Relaxed structures: Fm-3m NaF(100) on R-3m NaScO2(10-14)

2 cells of NaF(100) on 1 of NaScO2(10-14), with [011] along [1-210]; the film is strained by +0.7% and −1.8% in the plane and +0.4% along its normal. The learned potential PET-MAD placed the film on the substrate, for up to three pairs of terminations. DFT then relaxed up to 6 Å on each side of the interface, with the rest of the substrate held and the rest of the film rigid, and the same atoms of each slab alone.

The interface (16 F, 24 Na, 16 O and 8 Sc atoms), relaxed in r2SCAN+rVV10:
64
Lattice="3.155 0 0 0 6.4756 0 0 0 48" pbc="T T F"
Na 1.578 2.211 6.888
O 3.153 4.053 6.925
O 0.001 0.351 7.146
Sc 1.576 5.35 7.118
O 1.577 5.541 9.143
Sc 3.154 0.523 9.237
Na 3.154 3.714 9.275
O 1.578 1.916 9.395
O 0 0.598 11.38
Sc 1.577 2.028 11.508
Na 1.577 5.265 11.508
O 0 3.458 11.637
O 1.577 2.135 13.639
Na 0 0.327 13.767
Sc 0 3.565 13.767
O 1.577 4.995 13.896
O 0 3.672 15.897
Na 1.577 1.864 16.026
Sc 1.577 5.102 16.026
O 0 0.056 16.155
O 1.577 5.209 18.156
Sc 3.154 0.162 18.281
Na 3.154 3.389 18.284
O 1.577 1.577 18.42
O 3.155 0.264 20.405
Na 1.579 4.93 20.512
Sc 1.576 1.669 20.556
O 3.154 3.101 20.661
O 1.576 1.813 22.679
Sc 3.154 3.296 22.724
O 1.576 4.619 22.835
Na 3.15 6.44 22.805
Na 1.574 1.559 25.037
F 3.153 3.194 24.994
Na 1.576 4.875 25.096
F 3.152 6.464 25.136
F 1.573 1.61 27.363
Na 3.15 3.21 27.357
F 1.573 4.823 27.373
Na 3.15 6.46 27.381
Na 1.571 1.602 29.662
F 3.148 3.218 29.661
Na 1.57 4.835 29.664
F 3.148 6.457 29.665
F 1.57 1.601 31.956
Na 3.148 3.22 31.956
F 1.57 4.839 31.956
Na 3.148 6.458 31.956
Na 1.57 1.601 34.239
F 3.148 3.22 34.239
Na 1.57 4.839 34.239
F 3.148 6.458 34.239
F 1.57 1.601 36.522
Na 3.148 3.22 36.522
F 1.57 4.839 36.522
Na 3.148 6.458 36.522
Na 1.576 1.604 38.82
F 0 3.223 38.814
Na 1.576 4.841 38.82
F 0 6.461 38.814
F 1.572 1.599 41.135
Na 3.148 3.217 41.098
F 1.572 4.837 41.135
Na 3.148 6.455 41.098

The strained slab of Fm-3m NaF(100) alone (16 F and 16 Na atoms), relaxed in r2SCAN+rVV10:
32
Lattice="3.155 0 0 0 6.4756 0 0 0 30.24" pbc="T T F"
Na 1.567 1.605 7.109
F 3.145 3.224 7.095
Na 1.568 4.843 7.111
F 3.145 6.461 7.092
F 1.568 1.604 9.399
Na 3.146 3.222 9.397
F 1.568 4.843 9.399
Na 3.145 6.461 9.395
Na 1.567 1.606 11.694
F 3.145 3.225 11.693
Na 1.568 4.844 11.693
F 3.145 6.463 11.693
F 1.567 1.607 13.987
Na 3.145 3.225 13.987
F 1.567 4.844 13.987
Na 3.145 6.463 13.987
Na 1.567 1.607 16.269
F 3.145 3.225 16.269
Na 1.567 4.844 16.269
F 3.145 6.463 16.269
F 1.567 1.607 18.552
Na 3.145 3.225 18.552
F 1.567 4.844 18.552
Na 3.145 6.463 18.552
F 3.152 3.229 20.844
F 3.152 6.467 20.844
Na 1.573 1.61 20.851
Na 1.573 4.847 20.851
Na 3.145 3.223 23.129
Na 3.145 6.46 23.129
F 1.569 1.605 23.166
F 1.569 4.842 23.166
